Relaxed structures: Pm-3n Nb3Pt(100) on Fm-3m CaO(100)

2 cells of Nb3Pt(100) on 5 of CaO(100), with [01-1] along [01-3]; the film is strained by +3.9% and +3.9% in the plane and −2.5% along its normal. The learned potential PET-MAD placed the film on the substrate, for up to three pairs of terminations. DFT then relaxed up to 6 Å on each side of the interface, with the rest of the substrate held and the rest of the film rigid, and the same atoms of each slab alone.

The interface (40 Ca, 30 Nb, 40 O and 10 Pt atoms), relaxed in r2SCAN+rVV10:
120
Lattice="3.3892 6.7783 0 -6.7783 3.3892 0 0 0 44.8" pbc="T T F"
Ca -1.694 1.692 7.24
Ca -5.083 5.081 7.24
Ca -1.694 5.081 7.24
Ca 1.696 5.081 7.24
Ca -1.694 8.47 7.24
O -3.39 3.386 7.271
O -0.001 3.386 7.271
O -3.39 6.775 7.271
O -0.001 6.775 7.271
O 3.389 6.775 7.271
O -1.695 1.694 9.616
Ca -6.778 3.388 9.606
Ca -3.389 3.388 9.606
Ca 0.001 3.388 9.606
O -5.085 5.084 9.616
O -1.695 5.084 9.616
O 1.694 5.084 9.616
Ca -3.389 6.777 9.606
Ca 0.001 6.777 9.606
O -1.695 8.473 9.616
O 0 0 11.998
Ca -1.695 1.695 11.998
O -3.389 3.389 11.998
O 0 3.389 11.998
Ca -5.084 5.084 11.998
Ca -1.695 5.084 11.998
Ca 1.695 5.084 11.998
O -3.389 6.778 11.998
O 0 6.778 11.998
Ca -1.695 8.473 11.998
Ca 0 0 14.394
O -1.695 1.695 14.394
Ca -3.389 3.389 14.394
Ca 0 3.389 14.394
O -5.084 5.084 14.394
O -1.695 5.084 14.394
O 1.695 5.084 14.394
Ca -3.389 6.778 14.394
Ca 0 6.778 14.394
O -1.695 8.473 14.394
O 0 0 16.791
Ca -1.695 1.695 16.791
O -3.389 3.389 16.791
O 0 3.389 16.791
Ca -5.084 5.084 16.791
Ca -1.695 5.084 16.791
Ca 1.695 5.084 16.791
O -3.389 6.778 16.791
O 0 6.778 16.791
Ca -1.695 8.473 16.791
Ca 0 0 19.187
O -1.695 1.695 19.187
Ca -3.389 3.389 19.187
Ca 0 3.389 19.187
O -5.084 5.084 19.187
O -1.695 5.084 19.187
O 1.695 5.084 19.187
Ca -3.389 6.778 19.187
Ca 0 6.778 19.187
O -1.695 8.473 19.187
Ca -1.708 1.693 21.507
Ca -5.051 5.08 21.524
O -3.384 3.386 21.562
O 0.018 3.433 21.554
Ca -1.687 5.078 21.589
Ca 1.709 5.079 21.613
O 3.368 6.748 21.562
O -3.354 6.787 21.63
O -0.039 6.754 21.619
Ca -1.738 8.482 21.622
O -1.722 1.716 23.697
O -5.026 5.075 23.712
Ca 0.048 3.227 23.91
Ca -0.034 0.179 23.983
Ca -3.387 3.336 23.981
Ca 0.013 6.904 24.008
O -1.867 8.561 24.149
O 1.666 5.114 24.239
Ca -3.401 6.649 24.204
O -1.544 4.97 24.266
Nb -1.123 4.732 26.328
Nb 1.572 5.088 26.316
Nb -2.268 8.904 26.391
Pt -5.586 5.695 26.635
Pt -0.212 7.31 26.801
Nb -3.686 3.786 27.001
Nb -1.171 1.313 27.532
Nb -2.99 6.572 27.673
Pt -3.908 8.976 28.918
Nb 0.763 3.477 28.971
Pt -2.046 3.886 29.035
Nb -5.219 4.247 29.067
Nb -0.029 5.957 29.06
Nb -0.958 8.525 29.122
Nb -1.323 1.335 30.155
Nb -3.02 6.421 30.234
Nb -3.436 3.46 31.518
Nb -0.882 4.309 31.519
Nb 1.648 5.154 31.518
Pt -5.552 5.577 31.519
Pt -0.468 7.271 31.519
Nb -2.576 9.392 31.519
Nb -1.32 1.344 32.761
Nb -3.015 6.428 32.761
Pt -2.167 3.884 34.022
Pt -3.861 8.968 34.022
Nb 0.795 3.464 34.056
Nb -5.137 4.301 34.053
Nb -0.053 5.996 34.053
Nb -0.9 8.548 34.056
Nb -1.326 1.34 35.283
Nb -3.02 6.424 35.283
Nb -3.43 3.467 36.459
Nb -0.899 4.31 36.456
Nb 1.654 5.161 36.459
Nb -2.593 9.394 36.456
Pt -5.56 5.575 36.565
Pt -0.476 7.269 36.565
Nb -1.322 1.343 37.618
Nb -3.017 6.427 37.618

The strained slab of Pm-3n Nb3Pt(100) alone (30 Nb and 10 Pt atoms), relaxed in r2SCAN+rVV10:
40
Lattice="3.3892 6.7783 0 -6.7783 3.3892 0 0 0 24" pbc="T T F"
Nb -3.465 3.411 6.471
Nb -0.767 4.057 6.484
Nb 1.527 5.333 6.485
Nb -2.551 9.368 6.472
Pt -5.478 5.494 6.572
Pt -0.54 7.288 6.572
Nb -3.006 6.385 7.446
Nb -1.313 1.304 7.504
Nb 0.79 3.438 8.895
Pt -2.168 3.863 8.86
Nb -5.109 4.253 8.921
Nb -0.025 5.944 8.894
Nb -0.906 8.518 8.921
Pt -3.846 8.909 8.859
Nb -1.313 1.303 10.085
Nb -3.008 6.387 10.061
Nb -3.435 3.422 11.378
Nb -0.881 4.271 11.378
Nb 1.649 5.117 11.378
Pt -5.551 5.539 11.379
Pt -0.468 7.234 11.379
Nb -2.576 9.355 11.378
Nb -1.32 1.306 12.62
Nb -3.014 6.39 12.62
Nb 0.796 3.426 13.915
Pt -2.166 3.846 13.882
Nb -5.136 4.264 13.913
Nb -0.052 5.958 13.913
Nb -0.899 8.51 13.915
Pt -3.861 8.93 13.882
Nb -1.325 1.303 15.143
Nb -3.02 6.386 15.143
Nb -3.429 3.429 16.318
Nb -0.898 4.273 16.316
Nb 1.654 5.124 16.318
Nb -2.593 9.357 16.316
Pt -5.559 5.537 16.424
Pt -0.475 7.231 16.424
Nb -1.321 1.306 17.477
Nb -3.016 6.39 17.477

The interface (40 Ca, 30 Nb, 40 O and 10 Pt atoms), relaxed in r2SCAN+rVV10:
120
Lattice="3.3892 6.7783 0 -6.7783 3.3892 0 0 0 43.2" pbc="T T F"
Ca -1.694 1.692 6.687
O -3.39 3.386 6.717
O -0.001 3.386 6.717
Ca -5.083 5.081 6.687
Ca -1.694 5.081 6.687
Ca 1.696 5.081 6.687
O -3.39 6.775 6.717
O -0.001 6.775 6.717
O 3.389 6.775 6.717
Ca -1.694 8.47 6.687
O -1.695 1.694 9.062
Ca -6.778 3.388 9.053
Ca -3.389 3.388 9.053
Ca 0.001 3.388 9.053
O -5.085 5.084 9.062
O -1.695 5.084 9.062
O 1.694 5.084 9.062
Ca -3.389 6.777 9.053
Ca 0.001 6.777 9.053
O -1.695 8.473 9.062
O 0 0 11.444
Ca -1.695 1.695 11.444
O -3.389 3.389 11.444
O 0 3.389 11.444
Ca -5.084 5.084 11.444
Ca -1.695 5.084 11.444
Ca 1.695 5.084 11.444
O -3.389 6.778 11.444
O 0 6.778 11.444
Ca -1.695 8.473 11.444
Ca 0 0 13.841
O -1.695 1.695 13.841
Ca -3.389 3.389 13.841
Ca 0 3.389 13.841
O -5.084 5.084 13.841
O -1.695 5.084 13.841
O 1.695 5.084 13.841
Ca -3.389 6.778 13.841
Ca 0 6.778 13.841
O -1.695 8.473 13.841
O 0 0 16.237
Ca -1.695 1.695 16.237
O -3.389 3.389 16.237
O 0 3.389 16.237
Ca -5.084 5.084 16.237
Ca -1.695 5.084 16.237
Ca 1.695 5.084 16.237
O -3.389 6.778 16.237
O 0 6.778 16.237
Ca -1.695 8.473 16.237
Ca 0 0 18.634
O -1.695 1.695 18.634
Ca -3.389 3.389 18.634
Ca 0 3.389 18.634
O -5.084 5.084 18.634
O -1.695 5.084 18.634
O 1.695 5.084 18.634
Ca -3.389 6.778 18.634
Ca 0 6.778 18.634
O -1.695 8.473 18.634
O 0 0.001 21.043
Ca -1.705 1.708 21.038
O -3.401 3.354 21.047
O -0.009 3.377 21.003
Ca -5.094 5.077 20.993
Ca -1.695 5.085 20.991
Ca 1.705 5.093 20.993
O -3.38 6.793 21.003
O 0.013 6.815 21.047
Ca -1.685 8.461 21.038
O -1.695 5.086 23.214
O -5.105 5.094 23.263
O 1.716 5.078 23.263
Ca -0.001 0.002 23.433
Ca 0.077 3.478 23.383
Ca -3.466 6.693 23.385
Ca -3.395 3.542 23.489
Ca 0.005 6.63 23.491
O -1.669 1.745 23.552
O -1.722 8.427 23.55
Nb -1.489 1.906 25.606
Nb -1.896 8.274 25.608
Nb 1.407 4.626 26.812
Nb -4.817 5.54 26.816
Pt 3.388 6.778 26.786
Pt -1.698 5.087 26.932
Nb -3.769 3.067 27.027
Nb 0.399 7.102 27.026
Nb -0.814 2.558 28.061
Nb -2.533 7.624 28.058
Nb -5.494 3.868 29.316
Nb -2.973 4.699 29.348
Nb -0.396 5.486 29.35
Nb 2.128 6.305 29.314
Pt -5.064 6.79 29.346
Pt -3.372 1.712 29.445
Nb -0.82 2.57 30.619
Nb -2.567 7.599 30.614
Nb -3.823 2.967 31.861
Nb 1.261 4.662 31.861
Pt -1.702 5.078 31.864
Nb -4.674 5.496 31.862
Pt 3.381 6.772 31.864
Nb 0.41 7.19 31.862
Nb -0.832 2.537 33.182
Nb -2.526 7.621 33.182
Pt -3.35 1.715 34.331
Nb -2.964 4.66 34.312
Nb 2.12 6.354 34.312
Pt -5.045 6.799 34.331
Nb -5.49 3.829 34.355
Nb -0.406 5.524 34.355
Nb -0.858 2.503 35.772
Nb -2.552 7.587 35.772
Nb -4.055 2.872 36.717
Nb 1.029 4.567 36.717
Pt -2.022 4.893 36.676
Nb -4.892 5.403 36.707
Pt 3.062 6.588 36.676
Nb 0.192 7.098 36.707

The strained slab of Pm-3n Nb3Pt(100) alone (30 Nb and 10 Pt atoms), relaxed in r2SCAN+rVV10:
40
Lattice="3.3892 6.7783 0 -6.7783 3.3892 0 0 0 24" pbc="T T F"
Nb -0.706 2.197 6.477
Nb -2.407 7.298 6.479
Nb -3.795 2.981 7.645
Nb 1.288 4.675 7.645
Pt -1.651 4.984 7.572
Nb -4.687 5.582 7.641
Nb 0.403 7.28 7.641
Pt -3.341 10.057 7.568
Nb -0.812 2.5 8.861
Nb -2.505 7.582 8.864
Pt -3.383 1.737 10.136
Pt 1.703 3.432 10.136
Nb -5.477 3.855 10.084
Nb -2.975 4.687 10.07
Nb -0.393 5.548 10.085
Nb 2.108 6.383 10.069
Nb -0.859 2.571 11.418
Nb -2.554 7.653 11.419
Pt -0.004 0.007 12.622
Nb -3.82 2.98 12.619
Nb 1.264 4.675 12.619
Pt -1.699 5.091 12.622
Nb -4.671 5.509 12.62
Nb 0.413 7.204 12.62
Nb -0.829 2.55 13.94
Nb -2.523 7.634 13.94
Pt -3.347 1.728 15.088
Nb -5.487 3.842 15.112
Nb -2.961 4.673 15.069
Nb -0.403 5.537 15.112
Nb 2.123 6.368 15.069
Pt -5.041 6.812 15.088
Nb -0.854 2.516 16.53
Nb -2.549 7.6 16.53
Pt -2.019 4.906 17.434
Pt 3.065 6.601 17.434
Nb -4.052 2.885 17.475
Nb 1.032 4.58 17.475
Nb -4.889 5.416 17.465
Nb 0.195 7.111 17.465
